Relaxed crystal structures

LuRhIn (Pnma), relaxed in r2SCAN:
{"group": "Pnma", "cell": {"a": 6.896, "b": 4.158, "c": 8.481}, "sites": [["Lu", "4c", 0.0381, 0.25, 0.1747], ["Rh", "4c", 0.2441, 0.25, 0.8665], ["In", "4c", 0.1422, 0.25, 0.5593]]}

LuIrIn (Pnma), relaxed in r2SCAN:
{"group": "Pnma", "cell": {"a": 6.901, "b": 4.197, "c": 8.464}, "sites": [["Lu", "4c", 0.0373, 0.25, 0.1712], ["Ir", "4c", 0.2443, 0.25, 0.8686], ["In", "4c", 0.1424, 0.25, 0.56]]}

ScIrIn (Pnma), relaxed in r2SCAN:
{"group": "Pnma", "cell": {"a": 6.61, "b": 4.237, "c": 8.297}, "sites": [["Sc", "4c", 0.0313, 0.25, 0.1651], ["Ir", "4c", 0.235, 0.25, 0.8751], ["In", "4c", 0.1469, 0.25, 0.5613]]}

YRuIn (Pnma), relaxed in r2SCAN:
{"group": "Pnma", "cell": {"a": 7.134, "b": 4.13, "c": 8.596}, "sites": [["Y", "4c", 0.0306, 0.25, 0.1751], ["Ru", "4c", 0.2592, 0.25, 0.8622], ["In", "4c", 0.1458, 0.25, 0.5582]]}

ThRuIn (Pnma), relaxed in r2SCAN:
{"group": "Pnma", "cell": {"a": 7.305, "b": 4.06, "c": 9.119}, "sites": [["Th", "4c", 0.0273, 0.25, 0.1869], ["Ru", "4c", 0.2476, 0.25, 0.8424], ["In", "4c", 0.1432, 0.25, 0.5477]]}
